Relaxed structures from a DFT study of interstitial O near the interface of amorphous HfO2 on amorphous InGaZnO4

They can include metastable forms and reference structures, such as a clean host or a free molecule. Learned potentials proposed many of the starting structures, and made any amorphous part.

A periodic cell (Ga20Hf40In20O161Zn20), relaxed in r2SCAN:
261
Lattice="11 0 0 0 11 0 0 0 26.3517" pbc="T T T"
O 7.872 1.067 0.061
O 6.052 8.415 0.115
In 1.725 9.331 0.244
O 5.184 0.1 0.472
O 4.384 5.722 0.46
Ga 0.872 4.363 0.713
O 3.435 8.284 0.695
In 9.529 2.193 0.885
O 10.381 5.625 0.909
Zn 5.235 2.043 0.993
O 0.202 7.989 1.128
O 7.621 9.799 1.549
Zn 6.976 7.517 1.602
O 7.184 5.446 1.694
In 4.842 9.584 1.832
In 1.88 1.064 1.906
In 9.693 9.589 1.866
O 0.741 10.318 1.856
O 0.746 2.862 1.979
O 1.841 5.381 1.995
Zn 7.267 0.622 2.067
O 3.659 2.171 2.197
In 3.635 6.619 2.224
Ga 8.992 5.534 2.252
O 8.784 7.479 2.312
O 6.62 2.445 2.355
Ga 0.643 6.786 2.473
O 9.255 0.887 2.65
O 9.223 3.684 2.646
O 5.361 7.766 2.799
O 3.199 10.464 2.839
Zn 2.948 3.795 2.892
Zn 6.181 4.231 2.883
O 1.974 7.842 3.143
O 5.843 10.883 3.402
O 4.507 4.891 3.474
Ga 1.612 9.634 3.579
Zn 4.226 0.96 3.716
O 10.457 5.951 3.655
Zn 8.142 2.468 3.843
In 0.102 3.862 3.789
O 10.327 9.317 3.933
O 1.225 0.64 4.101
O 7.667 6.003 4.533
In 9.123 7.625 4.523
In 10.192 0.403 4.597
O 1.993 4.005 4.585
In 5.788 7.196 4.766
Ga 6.835 10.394 4.84
O 6.778 3.274 5.039
O 3.669 6.822 4.953
O 7.29 8.667 4.997
O 8.168 0.688 5.232
O 10.193 2.655 5.197
O 3.739 1.751 5.4
O 2.062 9.447 5.441
In 3.649 4.804 5.555
Ga 7.268 4.819 5.887
In 2.022 0.638 6.094
Zn 5.433 2.17 6.067
Ga 2.992 8.016 6.124
O 5.97 0.096 6.33
O 5.64 5.605 6.322
O 9.916 7.537 6.479
O 10.96 10.761 6.5
O 4.755 8.469 6.713
Zn 0.388 8.818 6.769
Ga 10.63 3.07 6.942
Ga 7.736 0.981 7.085
O 0.077 4.782 7.422
O 8.344 4.897 7.388
O 1.822 7.446 7.408
Ga 4.876 10.142 7.469
O 0.996 1.94 7.607
O 3.279 4.495 7.58
Ga 9.762 6.11 7.581
O 6.462 2.249 7.708
Zn 5.552 6.962 7.731
O 3.142 10.729 7.708
O 9.191 2.173 7.763
Zn 1.745 5.62 8.09
O 8.456 10.601 8.074
In 10.397 0.406 8.444
O 7.2 7.258 8.683
O 0.59 9.546 8.835
In 7.796 3.468 8.92
O 5.747 10.401 9.045
Zn 2.021 2.277 9.163
In 7.562 9.181 9.249
Ga 4.199 4.523 9.26
O 4.512 6.432 9.26
O 10.261 6.682 9.322
Ga 2.377 9.989 9.25
Zn 5.503 1.382 9.433
O 3.933 2.663 9.545
O 6.096 4.462 10.007
O 3.642 8.895 9.998
O 2.401 5.386 10.104
Ga 10.896 8.338 10.067
O 2.148 0.459 10.282
O 7.179 1.95 10.275
O 10.088 0.93 10.417
Ga 3.155 7.13 10.539
O 9.05 3.959 10.553
In 6.332 6.579 10.553
O 9.27 9.034 10.601
Ga 9.645 5.684 10.764
O 1.336 2.746 10.947
O 1.393 7.897 11.063
O 6.495 8.758 11.084
Ga 4.926 9.827 11.096
O 5.066 0.657 11.305
In 8.301 0.62 11.356
Zn 0.646 0.575 11.555
In 3.39 1.82 11.562
Ga 1.712 4.4 11.631
O 8.19 6.411 11.607
Zn 6.736 3.299 11.702
O 0.009 5.204 11.895
O 4.546 6.729 11.876
O 3.501 3.898 12.13
In 9.866 3.199 12.403
In 8.575 8.417 12.543
O 0.274 9.925 12.561
O 4.244 9.396 12.778
O 7.926 2.14 12.88
Ga 4.464 5.209 12.882
Ga 1.056 8.303 12.953
O 8.078 10.474 13.028
O 6.187 4.505 13.13
O 10.759 1.524 13.185
O 2.631 0.973 13.299
O 2.019 6.668 13.418
O 10.389 7.46 13.353
Zn 5.518 8.226 13.493
O 1.183 3.888 13.575
Zn 7.777 5.749 13.688
O 7.214 7.577 13.828
O 9.404 4.558 13.962
Zn 10.259 10.676 13.954
Hf 0.224 5.695 14.105
Zn 3.286 10.293 14.145
Hf 1.408 2.078 14.418
Hf 7.43 0.942 14.62
O 4.258 5.487 14.713
O 1.854 8.834 14.725
O 5.66 2.239 15.053
Hf 2.983 7.112 15.248
O 4.705 8.19 15.323
Hf 5.686 4.215 15.387
O 8.973 10.857 15.396
O 0.671 0.295 15.513
O 7.376 5.149 15.645
O 8.436 2.326 15.717
O 6.088 10.815 15.713
O 2.87 2.539 15.807
O 1.623 5.657 15.794
O 0.094 2.779 15.917
O 10.179 5.986 15.892
O 3.358 10.699 16.047
Hf 9.203 4.225 16.184
Hf 4.545 1.227 16.503
Hf 10.014 1.13 16.582
Hf 1.333 9.724 16.711
Hf 5.835 9.016 16.785
O 7.543 8.087 16.906
O 2.366 7.803 17.128
O 10.775 8.276 17.087
O 5.408 4.254 17.321
Hf 1.768 3.223 17.414
Hf 0.546 6.441 17.394
O 0.007 4.342 17.676
O 10.473 10.59 17.843
O 8.372 4.636 17.948
O 5.134 7.365 17.891
O 5.848 1.432 18.026
Hf 9.038 8.781 18.142
Hf 6.761 6.084 18.157
O 9.372 2.031 18.285
O 3.482 2.294 18.258
O 2.295 10.216 18.336
O 1.048 1.833 18.527
O 2.12 5.196 18.489
O 5.108 9.856 18.546
O 7.967 10.438 18.556
Hf 3.526 8.375 19.033
Hf 5.243 3.186 19.142
O 8.105 7.197 19.192
Hf 9.874 3.837 19.317
O 3.189 5.885 19.259
O 10.586 6.145 19.298
Hf 9.662 0.467 19.639
Hf 2.59 0.78 19.677
O 5.928 5.223 19.703
O 1.58 7.875 19.715
Hf 6.307 0.214 19.751
O 9.945 8.916 20.006
O 6.868 2.478 20.146
O 4.569 1.236 20.356
Hf 1.392 5.886 20.427
O 0.505 0.191 20.603
O 8.672 4.804 20.566
O 2.992 9.918 20.628
O 9.731 2.244 20.747
O 0.527 4.041 20.655
O 4.301 7.623 20.722
O 4.245 3.768 20.82
O 8.121 0.182 20.928
Hf 9.247 6.747 20.908
Hf 0.761 9.173 21.087
O 2.29 1.98 21.35
O 5.989 9.938 21.465
Hf 4.621 5.68 21.57
Hf 7.488 3.58 21.707
O 0.155 7.032 21.774
Hf 0.414 2.271 21.855
O 7.876 7.854 21.859
O 2.533 5.955 22.065
Hf 4.128 2.309 22.331
O 6.477 5.237 22.281
Hf 4.175 9.222 22.272
Hf 7.892 9.8 22.402
O 2.069 8.71 22.628
O 10.073 9.564 22.587
O 4.031 0.224 22.852
O 6.152 2.422 22.867
O 8.937 5.702 22.882
O 5.077 7.413 23.142
O 8.673 2.95 23.229
O 4.129 4.289 23.218
O 0.604 0.839 23.446
O 0.392 3.425 23.503
Hf 1.518 6.996 23.506
Hf 7.219 6.749 23.564
O 8.516 0.155 24.01
O 7.269 8.785 24.13
O 3.243 2.118 24.295
Hf 9.673 4.441 24.328
Hf 10.39 10.447 24.385
O 3.933 9.28 24.545
O 6.114 0.315 24.568
Hf 7.303 2.006 24.566
O 0.068 6.043 24.621
O 2.931 6.357 24.749
Hf 4.114 0.25 24.884
O 5.872 5.831 24.891
O 0.596 8.648 24.902
Hf 1.194 2.088 24.998
Hf 4.011 4.363 25.187
O 8.452 6.364 25.296
Hf 4.571 7.428 25.335
O 8.241 3.607 25.612
O 5.564 3.061 25.717
Hf 7.259 10.042 25.801
O 10.787 0.839 25.921
O 10.74 3.378 25.914
Hf 10.125 7.291 25.887
O 9.293 9.283 25.92
O 2.262 3.702 26.013
O 2.369 0.404 26.124
Zn 6.884 4.865 26.235

A periodic cell (Ga20Hf40In20O161Zn20), relaxed in r2SCAN:
261
Lattice="11 0 0 0 11 0 0 0 26.3517" pbc="T T T"
O 7.838 1.052 0.063
O 6.014 8.388 0.124
In 1.696 9.288 0.25
O 4.354 5.685 0.444
O 5.159 0.07 0.465
Ga 0.804 4.323 0.72
O 3.413 8.247 0.677
In 9.504 2.132 0.914
O 10.309 5.572 0.863
Zn 5.203 2.011 1.001
O 0.183 7.935 1.126
O 7.601 9.778 1.532
Zn 6.946 7.488 1.604
O 7.146 5.417 1.694
In 4.821 9.552 1.826
In 1.852 1.03 1.908
In 9.666 9.544 1.869
O 0.719 10.274 1.863
O 0.705 2.825 1.986
O 1.8 5.353 1.982
Zn 7.235 0.591 2.071
O 3.622 2.147 2.195
Ga 8.959 5.505 2.244
In 3.619 6.584 2.214
O 8.757 7.452 2.302
O 6.585 2.411 2.365
Ga 0.64 6.769 2.49
O 9.229 0.849 2.664
O 9.193 3.658 2.659
O 5.336 7.738 2.798
O 3.186 10.442 2.829
Zn 2.923 3.768 2.903
Zn 6.174 4.2 2.933
O 1.976 7.819 3.141
O 5.826 10.85 3.411
O 4.479 4.874 3.47
O 10.436 5.929 3.638
Ga 1.609 9.611 3.587
Zn 4.216 0.939 3.711
In 0.081 3.844 3.795
Zn 8.124 2.433 3.853
O 10.311 9.291 3.934
O 1.217 0.617 4.097
O 7.659 5.992 4.521
In 9.111 7.605 4.527
In 10.187 0.378 4.607
O 1.973 4.005 4.59
In 5.779 7.193 4.77
Ga 6.825 10.388 4.857
O 6.758 3.286 5.019
O 3.666 6.819 4.968
O 7.284 8.659 4.995
O 8.163 0.686 5.237
O 10.205 2.631 5.211
O 3.74 1.748 5.389
O 2.07 9.438 5.442
In 3.638 4.802 5.562
Ga 7.271 4.817 5.889
In 2.026 0.631 6.091
Zn 5.428 2.166 6.079
Ga 3.005 8.018 6.145
O 5.974 0.098 6.346
O 5.649 5.61 6.324
O 9.928 7.531 6.47
O 10.968 10.752 6.506
O 4.77 8.472 6.723
Zn 0.395 8.811 6.786
Ga 10.654 3.069 6.951
Ga 7.75 0.988 7.097
O 0.096 4.784 7.426
O 8.367 4.901 7.373
O 1.828 7.451 7.42
Ga 4.885 10.141 7.492
O 1.019 1.934 7.62
O 3.294 4.498 7.586
Ga 9.784 6.116 7.588
O 6.487 2.272 7.698
Zn 5.594 6.971 7.736
O 3.153 10.74 7.702
O 9.212 2.172 7.765
Zn 1.759 5.625 8.111
O 8.473 10.609 8.088
In 10.417 0.413 8.453
O 7.248 7.264 8.681
In 7.84 3.49 8.927
O 0.61 9.563 8.854
O 5.771 10.427 9.056
Zn 2.072 2.268 9.167
Ga 2.395 10 9.25
Ga 4.23 4.536 9.268
O 4.566 6.432 9.266
O 10.324 6.711 9.314
In 7.599 9.182 9.271
Zn 5.543 1.42 9.433
O 3.97 2.679 9.552
O 3.687 8.895 9.918
O 6.148 4.466 10.008
O 2.445 5.405 10.092
Ga 10.946 8.356 10.108
O 2.22 0.466 10.3
O 7.229 1.974 10.27
O 10.134 0.948 10.427
O 9.176 3.973 10.493
Ga 3.203 7.154 10.534
In 6.384 6.573 10.562
O 9.311 9.046 10.627
Ga 9.728 5.702 10.757
O 1.388 2.751 10.953
Ga 4.942 9.871 11.037
O 1.459 7.919 11.087
O 6.499 8.767 11.071
In 8.333 0.629 11.345
O 5.136 0.698 11.309
Zn 0.704 0.604 11.552
In 3.447 1.833 11.6
Ga 1.78 4.408 11.619
O 8.259 6.41 11.586
Zn 6.731 3.297 11.719
O 0.104 5.246 11.884
O 4.582 6.74 11.879
O 3.571 3.936 12.106
In 9.944 3.207 12.35
In 8.634 8.424 12.582
O 0.377 9.966 12.58
O 4.178 9.427 12.67
O 7.991 2.172 12.855
Ga 4.478 5.246 12.941
Ga 1.16 8.349 12.997
O 8.139 10.494 13.023
O 6.201 4.524 13.127
O 10.86 1.571 13.181
O 10.473 7.495 13.328
Zn 5.489 8.208 13.318
O 2.756 1.025 13.383
O 2.119 6.733 13.519
O 1.291 3.933 13.573
Zn 7.808 5.743 13.63
O 7.189 7.562 13.74
O 9.502 4.579 13.899
Zn 10.323 10.739 13.928
Hf 0.334 5.738 14.089
Zn 3.378 10.27 14.187
Hf 1.494 2.135 14.45
Hf 7.484 0.997 14.596
O 4.324 5.552 14.771
O 1.871 8.877 14.813
O 5.724 2.33 15.046
O 4.688 8.358 15.127
Hf 5.754 4.285 15.449
Hf 3.071 7.167 15.421
O 9.055 10.943 15.361
O 0.724 0.363 15.555
O 7.478 5.141 15.56
O 8.489 2.362 15.708
O 6.115 10.917 15.656
O 2.912 2.666 15.85
O 10.253 6.044 15.831
O 0.127 2.834 15.889
O 1.699 5.635 15.887
Hf 9.302 4.249 16.059
O 3.473 10.735 16.096
Hf 4.548 1.333 16.479
Hf 10.047 1.2 16.586
O 7.67 8.68 16.621
Hf 5.795 9.129 16.642
Hf 1.226 9.741 16.721
O 10.723 8.296 17.095
O 2.208 7.902 17.201
O 5.781 7.062 17.304
O 5.535 4.13 17.406
Hf 0.547 6.444 17.414
Hf 1.77 3.422 17.457
O 4.336 7.219 17.463
O 10.886 4.364 17.614
O 8.386 4.484 17.837
O 10.426 10.636 17.867
Hf 8.987 8.887 18.039
O 5.738 1.336 18.089
O 9.326 2.03 18.305
O 3.407 2.294 18.276
O 2.206 10.317 18.342
Hf 6.925 5.729 18.413
O 0.974 2.055 18.65
O 2.08 5.172 18.588
O 5.164 9.674 18.569
O 7.944 10.531 18.684
O 8.097 7.256 18.996
Hf 3.375 8.567 19.042
Hf 5.112 3.124 19.23
Hf 9.814 3.839 19.274
O 10.544 6.1 19.286
Hf 9.533 0.529 19.675
Hf 2.46 0.895 19.681
O 1.543 7.813 19.742
Hf 6.241 0.157 19.787
O 5.637 5.245 19.763
O 9.891 8.825 20.031
O 6.79 2.538 20.181
O 8.381 4.914 20.291
O 4.487 1.258 20.394
Hf 1.33 5.793 20.381
O 0.374 0.206 20.618
O 4.165 7.587 20.618
O 2.912 9.962 20.624
O 9.553 2.337 20.79
O 4.028 3.785 20.832
O 0.346 4.074 20.757
Hf 9.226 6.799 20.795
O 8.03 0.214 21.036
Hf 0.655 9.154 21.089
O 2.178 1.978 21.424
O 5.922 9.869 21.463
Hf 4.574 5.694 21.611
Hf 7.575 3.57 21.745
O 0.069 7.006 21.773
O 7.847 7.796 21.845
Hf 0.29 2.27 21.9
O 2.475 5.924 22.01
Hf 4.072 2.32 22.346
O 6.425 5.176 22.269
Hf 4.097 9.204 22.254
Hf 7.838 9.754 22.428
O 2.004 8.685 22.609
O 10.017 9.523 22.597
O 8.86 5.442 22.737
O 3.978 0.205 22.848
O 6.141 2.459 22.864
O 5.009 7.356 23.07
O 4.082 4.275 23.238
O 8.709 2.815 23.286
O 0.519 0.809 23.46
O 0.387 3.399 23.542
Hf 7.193 6.665 23.512
Hf 1.471 6.953 23.464
O 8.459 0.059 24.054
O 7.175 8.718 24.121
O 3.206 2.094 24.314
Hf 9.619 4.413 24.35
Hf 10.348 10.394 24.406
O 3.914 9.244 24.507
O 6.072 0.299 24.557
Hf 7.265 1.988 24.57
O 0.041 5.998 24.59
O 2.897 6.337 24.726
Hf 4.077 0.219 24.875
O 5.857 5.839 24.884
O 0.563 8.605 24.903
Hf 1.145 2.039 25.007
O 8.484 6.317 25.147
Hf 3.927 4.335 25.198
Hf 4.549 7.405 25.309
O 8.146 3.622 25.589
O 5.5 3.058 25.739
Hf 7.221 10.009 25.788
O 10.757 0.765 25.947
O 10.671 3.305 25.927
Hf 10.11 7.249 25.868
O 9.247 9.212 25.916
O 2.189 3.671 26.017
O 2.34 0.355 26.121
Zn 6.742 4.791 26.268

A periodic cell (Ga20Hf40In20O161Zn20, charge +1, net moment 1 μB), relaxed in r2SCAN:
261
Lattice="11 0 0 0 11 0 0 0 26.3517" pbc="T T T"
O 7.887 1.005 0.053
O 6.082 8.367 0.101
In 1.74 9.282 0.259
O 5.177 0.067 0.467
O 4.395 5.687 0.452
Ga 0.887 4.319 0.735
O 3.466 8.244 0.68
In 9.528 2.16 0.897
O 10.383 5.572 0.908
Zn 5.249 2.001 1.014
O 0.232 7.937 1.127
O 7.632 9.759 1.533
Zn 7.001 7.506 1.624
O 7.197 5.423 1.711
In 4.854 9.56 1.837
In 1.891 1.03 1.92
In 9.708 9.564 1.868
O 0.756 10.281 1.851
O 0.767 2.833 2
O 1.861 5.356 1.993
Zn 7.284 0.582 2.072
O 3.67 2.142 2.2
In 3.657 6.587 2.241
O 6.651 2.416 2.344
Ga 9.007 5.504 2.269
O 8.816 7.456 2.306
Ga 0.67 6.756 2.49
O 9.275 0.832 2.633
O 9.236 3.65 2.664
O 5.379 7.746 2.796
O 3.209 10.433 2.84
Zn 2.963 3.754 2.922
Zn 6.2 4.198 2.916
O 1.999 7.822 3.139
O 5.857 10.86 3.401
O 4.514 4.876 3.472
Ga 1.616 9.609 3.591
Zn 4.234 0.924 3.723
O 10.473 5.925 3.659
In 0.118 3.839 3.804
Zn 8.148 2.45 3.861
O 10.357 9.298 3.933
O 1.236 0.625 4.094
O 7.683 6.008 4.535
In 9.145 7.616 4.529
In 10.202 0.39 4.595
O 2.007 4.006 4.603
In 5.81 7.212 4.777
Ga 6.847 10.399 4.854
O 6.766 3.299 5.014
O 3.694 6.835 4.951
O 7.316 8.675 4.989
O 8.173 0.71 5.222
O 10.212 2.637 5.209
O 3.745 1.74 5.389
O 2.075 9.443 5.446
In 3.659 4.824 5.566
Ga 7.274 4.827 5.889
In 2.028 0.642 6.095
Zn 5.427 2.185 6.065
Ga 3.014 8.022 6.134
O 5.982 0.108 6.337
O 5.652 5.62 6.329
O 9.935 7.539 6.481
O 10.972 10.758 6.491
O 4.773 8.487 6.719
Zn 0.41 8.815 6.776
Ga 10.645 3.073 6.952
Ga 7.735 1.007 7.088
O 0.083 4.786 7.439
O 8.346 4.918 7.39
O 1.838 7.446 7.408
Ga 4.882 10.161 7.481
O 1.009 1.943 7.617
O 3.289 4.516 7.59
Ga 9.774 6.12 7.588
O 6.461 2.285 7.693
Zn 5.56 6.977 7.739
O 3.148 10.748 7.711
O 9.193 2.19 7.762
Zn 1.748 5.629 8.103
O 8.454 10.616 8.061
In 10.404 0.406 8.423
O 7.201 7.29 8.695
O 0.605 9.557 8.834
In 7.807 3.493 8.915
O 5.743 10.436 9.062
Zn 2.013 2.297 9.19
Ga 4.198 4.554 9.272
O 4.511 6.46 9.272
O 10.261 6.704 9.33
In 7.561 9.214 9.262
Ga 2.38 10.029 9.261
Zn 5.492 1.425 9.447
O 3.928 2.707 9.58
O 6.098 4.496 10.027
O 3.641 8.925 9.998
O 2.398 5.419 10.128
Ga 10.902 8.362 10.071
O 7.184 1.976 10.249
O 2.165 0.496 10.299
O 10.131 0.947 10.382
Ga 3.15 7.166 10.545
O 9.016 4 10.589
In 6.326 6.617 10.557
O 9.276 9.062 10.6
Ga 9.62 5.725 10.773
O 1.335 2.789 10.972
O 1.39 7.922 11.082
O 6.483 8.788 11.098
Ga 4.922 9.881 11.084
O 5.061 0.708 11.319
In 8.353 0.694 11.325
Zn 0.656 0.625 11.568
In 3.39 1.871 11.603
O 8.176 6.463 11.627
Zn 6.771 3.371 11.678
Ga 1.685 4.449 11.654
O 10.977 5.262 11.925
O 4.543 6.772 11.898
O 3.455 3.944 12.21
In 9.868 3.285 12.465
In 8.564 8.469 12.538
O 0.282 9.966 12.571
O 7.94 2.213 12.844
O 4.22 9.45 12.763
Ga 4.458 5.254 12.899
Ga 1.057 8.344 12.964
O 8.058 10.533 12.977
O 10.71 1.549 13.17
O 6.2 4.562 13.151
O 2.593 1.035 13.331
O 10.378 7.524 13.388
Zn 5.509 8.278 13.446
O 2.004 6.699 13.451
O 1.07 3.926 13.614
Zn 7.742 5.83 13.712
O 7.206 7.649 13.856
Zn 10.227 10.711 13.937
O 9.319 4.651 14.022
Hf 0.198 5.77 14.149
Zn 3.291 10.355 14.141
Hf 7.376 0.987 14.527
Hf 1.342 2.109 14.459
O 4.27 5.501 14.747
O 1.876 8.87 14.739
O 5.597 2.206 14.793
Hf 5.673 4.159 15.326
Hf 3.012 7.141 15.26
O 4.709 8.268 15.295
O 8.904 10.877 15.362
O 0.608 0.329 15.511
O 8.294 2.381 15.707
O 6.055 10.861 15.655
O 1.628 5.705 15.823
O 2.729 2.575 15.865
O 10.934 2.785 15.896
O 7.235 5.273 15.854
O 10.173 6.033 15.95
O 3.33 10.779 16.059
Hf 9.228 4.236 16.195
Hf 4.538 1.351 16.423
Hf 9.897 1.147 16.556
Hf 5.835 9.104 16.732
Hf 1.371 9.783 16.669
O 7.6 8.164 16.836
O 5.045 3.53 17.052
O 2.48 7.843 17.148
O 10.889 8.289 17.098
Hf 1.745 3.308 17.531
Hf 0.63 6.419 17.46
O 10.926 4.337 17.63
Hf 7.083 6.369 17.823
O 5.243 7.35 17.775
O 10.5 10.651 17.81
O 5.778 1.22 18.018
O 8.415 4.685 17.963
Hf 9.165 8.881 18.085
O 9.299 2.012 18.296
O 3.344 2.093 18.302
O 2.254 10.225 18.368
O 7.985 10.46 18.54
O 2.145 5.101 18.574
O 5.142 9.763 18.582
O 0.922 2.023 18.772
O 5.795 4.966 18.848
Hf 3.548 8.443 19.003
Hf 5.122 2.894 19.087
O 8.332 7.27 19.091
Hf 9.869 3.779 19.303
O 10.617 6.069 19.34
Hf 9.695 0.449 19.662
Hf 2.5 0.775 19.72
O 1.637 7.74 19.666
Hf 6.341 0.123 19.773
O 6.006 5.849 19.826
O 10.041 9.097 19.924
O 6.833 2.365 20.108
O 4.536 1.197 20.38
Hf 1.415 5.757 20.388
O 8.577 4.735 20.519
O 4.197 7.471 20.645
O 2.993 9.855 20.622
O 0.546 0.194 20.668
O 9.662 2.218 20.802
O 4.409 3.855 20.774
O 0.408 4.054 20.772
O 8.139 0.114 20.941
Hf 9.285 6.604 20.921
Hf 0.799 9.104 21.053
O 2.302 2.065 21.378
O 5.998 9.844 21.451
Hf 7.534 3.403 21.697
O 0.162 7.028 21.746
Hf 4.612 5.689 21.795
O 7.92 7.764 21.81
Hf 0.399 2.238 21.88
O 2.507 5.856 22.057
Hf 4.139 2.288 22.33
O 6.538 5.123 22.265
Hf 4.175 9.199 22.274
Hf 7.948 9.711 22.398
O 2.095 8.647 22.619
O 10.101 9.502 22.572
O 4.033 0.184 22.834
O 6.16 2.351 22.861
O 9.009 5.627 22.86
O 5.102 7.344 23.098
O 8.678 2.878 23.287
O 4.133 4.235 23.255
O 0.621 0.79 23.451
O 0.402 3.367 23.538
Hf 7.286 6.659 23.545
Hf 1.512 6.945 23.502
O 8.529 0.055 24.013
O 7.301 8.687 24.106
O 3.268 2.062 24.294
Hf 9.694 4.38 24.369
Hf 10.415 10.39 24.384
O 3.982 9.227 24.506
O 6.13 0.255 24.565
Hf 7.29 1.965 24.611
O 0.093 5.985 24.634
O 2.965 6.321 24.713
Hf 4.13 0.203 24.886
O 5.905 5.794 24.879
O 0.619 8.586 24.9
Hf 1.21 2.026 25.012
Hf 4.021 4.315 25.239
O 8.492 6.266 25.268
Hf 4.602 7.388 25.345
O 5.578 3.008 25.716
O 8.258 3.55 25.665
Hf 7.291 9.98 25.784
O 10.792 0.781 25.917
O 10.764 3.321 25.936
Hf 10.149 7.237 25.901
O 9.313 9.215 25.917
O 2.281 3.648 26.033
O 2.382 0.346 26.114
Zn 6.926 4.855 26.249
